Relaxed point defects in TaAl4Pd2Ni13 (C2/m)

Each is one defect in a periodic cell, named by the atoms that it adds and removes. Nearby atoms may have rearranged, and its site needn't be the most stable one. Unless it was free, the lattice is the bulk crystal's, which may come from another functional.

One Al vacancy (Al19Ni65Pd10Ta5, net moment 13.8 μB), relaxed in r2SCAN:
99
Lattice="-7.6679 7.6188 0.0211 5.9466 7.6188 5.9684 3.4426 -5.0792 -11.9792" pbc="T T T"
Ta -4.212 2.539 -11.924
Ni -2.148 1.258 -11.305
Al 0.107 -0.002 -10.76
Ni 2.217 -1.269 -10.164
Al 4.294 -2.547 -9.614
Ni -3.342 2.54 -9.446
Ni -1.226 1.276 -8.973
Ni -1.227 3.797 -8.975
Ni -1.256 6.328 -8.97
Ni 0.888 -0.008 -8.423
Al 0.897 2.532 -8.35
Ni 0.883 5.074 -8.421
Ni 2.972 -1.289 -7.807
Ni 2.975 1.253 -7.808
Ni -4.714 3.79 -7.771
Ni 2.969 3.804 -7.805
Al 5.079 -0.068 -7.211
Pd 5.134 2.519 -7.172
Pd -2.543 4.97 -7.158
Ni -0.338 1.285 -6.639
Ni 7.33 1.259 -6.636
Ni -0.337 3.785 -6.642
Ni -0.356 6.34 -6.624
Ta 1.721 -0.002 -5.991
Ni 1.736 2.532 -5.994
Ta 1.72 5.07 -5.991
Ni 1.725 7.614 -5.976
Ni 3.797 1.263 -5.356
Ni 3.799 3.798 -5.352
Ni -3.899 3.803 -5.338
Ni -3.868 6.323 -5.338
Ni 3.794 6.354 -5.347
Pd -1.711 2.539 -4.885
Al 6.049 2.542 -4.784
Al -1.634 5.066 -4.782
Pd 5.996 5.083 -4.824
Pd -1.675 7.616 -4.801
Ni 0.471 1.267 -4.178
Ni 0.474 3.806 -4.183
Ni 8.163 3.81 -4.18
Ni 0.483 6.342 -4.173
Ni 0.493 8.891 -4.153
Ni 2.563 -0.004 -3.561
Al 2.557 2.536 -3.639
Al -5.108 5.081 -3.614
Ni 2.565 5.081 -3.56
Al 2.567 7.626 -3.616
Ni 4.687 1.275 -3.008
Ni -2.974 3.81 -3.003
Ni 4.686 3.823 -3.004
Ni -2.976 6.351 -2.988
Ni 4.689 6.366 -3.002
Al -0.859 2.542 -2.404
Ni -0.849 5.087 -2.442
Al 6.827 5.081 -2.371
Al -0.839 7.633 -2.352
Ni -0.86 10.167 -2.427
Ni 1.226 1.269 -1.816
Ni 1.231 3.822 -1.825
Ni -6.435 6.351 -1.787
Ni 1.241 6.37 -1.821
Ni 1.234 8.919 -1.8
Pd 3.388 2.561 -1.189
Pd -4.266 5.077 -1.164
Al 3.341 5.147 -1.221
Al -4.328 7.628 -1.204
Pd 3.398 7.727 -1.187
Ni 5.58 3.83 -0.66
Ni 5.583 6.358 -0.657
Ni -2.062 3.801 -0.649
Ni -2.07 6.357 -0.647
Ni -2.084 8.888 -0.643
Ni 0.004 2.541 -0.007
Ta 0.003 5.087 -0.008
Ni 7.654 5.084 -0.017
Ni -0.01 7.626 0.004
Ta -0.027 10.165 0.005
Ni 2.068 3.811 0.635
Ni 2.074 6.378 0.632
Ni 2.049 8.902 0.631
Ni -5.592 8.9 0.669
Pd 4.259 5.085 1.169
Pd -3.391 7.616 1.177
Al 4.307 7.633 1.195
Al -3.349 10.161 1.22
Ni -1.231 6.346 1.818
Ni 6.42 6.358 1.801
Ni -1.24 8.89 1.823
Ni -1.245 11.433 1.826
Ni 0.856 5.079 2.428
Al 0.849 7.624 2.355
Ni 0.838 10.163 2.435
Ni 2.976 6.34 2.992
Ni 2.975 8.886 2.971
Ni 5.097 7.616 3.545
Al -2.566 12.689 3.644
Ni -0.481 11.423 4.181
Al 1.637 10.148 4.763
Ni 3.889 8.895 5.33
